Relaxed point defects in Zn2SiO4 (I-42d)

Each is one defect in a periodic cell, named by the atoms that it adds and removes. Nearby atoms may have rearranged, and its site needn't be the most stable one. Unless it was free, the lattice is the bulk crystal's, which may come from another functional.

One interstitial Si atom (O32Si9Zn16, charge +4), loosely relaxed in r2SCAN:
57
Lattice="0 7.0128 -6.4413 7.0128 0 -6.4413 -7.0128 0 -6.4413" pbc="T T T"
O 0.038 4.784 -16.877
O -2.097 6.835 -15.449
Zn -1.159 5.134 -15.34
Si -3.437 6.935 -14.535
O -0.011 5.6 -13.816
O 0.144 1.468 -13.702
Zn 1.71 4.813 -13.742
O 3.387 5.746 -13.698
O -3.498 5.602 -13.58
Si -0.068 6.931 -12.86
Si 0.021 0.09 -12.815
O 1.392 3.605 -12.192
O -1.342 3.411 -12.053
Zn -2.356 5.143 -12.051
Zn 4.607 5.325 -12.14
O -1.407 6.838 -11.943
O 1.38 0.189 -11.721
Si 0.067 3.548 -11.248
O 3.17 2.082 -10.595
O 3.444 4.849 -10.64
Si 1.753 1.226 -10.466
O -3.357 2.082 -10.456
O -3.537 4.791 -10.5
Zn -5.257 5.471 -10.472
Zn 1.753 5.846 -10.47
Zn -1.67 1.092 -10.379
O 0.33 2.081 -10.366
O 0.063 4.852 -10.299
Si 3.436 3.54 -9.699
Si -3.424 3.447 -9.563
O 2.126 0.195 -9.21
O 4.847 3.395 -8.897
O 2.111 3.59 -8.753
Zn -1.096 5.327 -8.796
O -2.043 3.591 -8.724
O -4.816 3.332 -8.641
Si 3.491 0.09 -8.12
Zn 1.399 2.211 -7.701
O -0.15 1.27 -7.341
Zn -1.746 2.366 -7.251
O -3.346 1.271 -7.168
O 3.367 1.463 -7.224
Zn 5.258 2.393 -7.247
Zn 1.797 4.809 -7.211
O 0.126 5.749 -7.244
Zn -4.867 2.23 -6.768
O 1.321 3.332 -5.856
O -1.456 3.586 -5.771
O 1.337 0.012 -5.558
O 5.632 0.055 -5.562
Zn 2.445 1.594 -5.379
Si -0.072 3.443 -4.935
Zn -1.812 1.083 -4.114
O -0.129 2.076 -4.044
Zn 1.058 1.612 -2.647
O 2.172 0.022 -2.511
O -2.122 0.059 -2.492

One Zn vacancy (O64Si16Zn31, charge -2), relaxed in r2SCAN:
111
Lattice="7.0128 -7.0128 6.4413 7.0128 7.0128 6.4413 -7.0128 -7.0128 6.4413" pbc="T T T"
Zn 1.797 -1.033 2.37
O 0.141 -2.168 2.556
Si 3.518 3.495 3.24
Zn -1.08 -1.75 4.02
O 2.148 0.054 3.972
O 2.17 -3.628 4.141
O -2.139 -3.384 4.128
Si 3.527 -0.014 4.844
O -0.12 -5.651 5.543
O 0.112 -1.36 5.531
O -3.405 -5.634 5.603
Zn 5.283 -4.61 5.649
Zn 1.765 -2.41 5.625
Zn 5.27 2.424 5.632
O 3.6 -5.643 5.73
Zn -1.845 -4.614 5.69
O 3.422 -1.367 5.771
O 3.635 1.34 5.761
Si 0.017 0.013 6.415
Si -0.003 -7.005 6.452
O 1.355 -3.616 7.128
O -1.346 -3.383 7.121
O 5.679 3.615 7.15
Zn 2.42 -5.26 7.249
O 5.655 -3.415 7.151
Zn 2.425 1.752 7.248
O 5.656 -7.103 7.336
O -5.64 -7.037 7.302
Zn 4.629 -1.765 7.269
O 5.678 -0.108 7.337
O 1.367 0.105 7.338
O -1.345 -7.135 7.371
O 1.357 -6.904 7.364
Si -0.004 -3.515 8.04
Si 7.051 -3.493 8.04
Si 7.036 3.515 8.062
O 3.428 -9.155 8.718
O 3.394 -2.183 8.74
O 3.641 2.164 8.729
O -3.592 -9.175 8.75
Zn -1.844 -5.908 8.806
Zn 5.28 -5.91 8.839
O 3.601 -4.875 8.764
Zn 8.758 -1.154 8.837
Zn 1.753 -1.105 8.839
Zn 1.772 -8.113 8.863
O -3.405 -4.886 8.882
O -0.121 -4.87 8.949
O 0.102 -2.155 8.944
Zn 5.276 1.081 8.856
O 0.115 -9.158 8.961
O 6.888 -4.835 8.976
O 7.078 -2.142 8.998
O 6.924 2.145 8.958
Si 3.531 3.518 9.646
Si 3.495 -3.519 9.678
O 2.17 -6.891 10.348
Zn 8.191 -5.264 10.346
O 4.854 -0.163 10.286
O 2.149 0.063 10.326
O 9.149 0.103 10.341
O -2.141 -7.138 10.365
O 4.873 -7.11 10.351
Zn -1.106 -1.73 10.442
O 2.15 -10.576 10.513
Zn -1.077 -8.77 10.473
Zn 1.08 -5.254 10.452
Zn 5.907 -1.775 10.492
Zn 8.09 1.75 10.483
O -2.14 -10.421 10.581
O 2.138 -3.608 10.59
O 9.16 -3.571 10.6
O 4.845 -3.423 10.595
O -2.16 -3.343 10.645
Si 3.518 0.011 11.246
Si 3.52 -7.007 11.268
Si 10.504 0.014 11.256
O 0.143 -8.349 11.933
O 6.953 -5.66 11.922
O 0.068 -1.363 11.932
O -0.121 -12.696 11.951
O -0.09 -5.649 11.973
O 7.117 -1.351 11.988
Zn 1.798 -9.487 12.111
Zn 5.303 -4.619 12.077
Zn 1.746 -2.352 12.092
Zn 8.766 -2.405 12.088
O 3.444 -1.377 12.139
O 3.422 -8.357 12.18
O 3.631 -5.656 12.188
O 10.403 -1.323 12.192
Si 0.023 -7.019 12.868
Si 0.04 -0.012 12.888
O 1.37 -10.49 13.624
O 1.369 -3.611 13.575
O 8.381 -3.612 13.593
O 5.677 -3.419 13.594
Zn 4.592 -8.761 13.702
Zn 2.425 -5.26 13.691
Zn 4.593 -1.754 13.674
Zn 11.643 -1.74 13.658
O 5.677 -7.097 13.781
O 1.368 -6.907 13.797
Si 7.031 -3.517 14.516
O 3.443 -9.142 15.234
O 3.634 -4.863 15.188
Zn 5.305 -5.902 15.306
O 6.952 -4.858 15.449
Si 3.521 -3.511 16.105
O 4.843 -7.096 16.784
Zn 8.192 -5.258 17.018
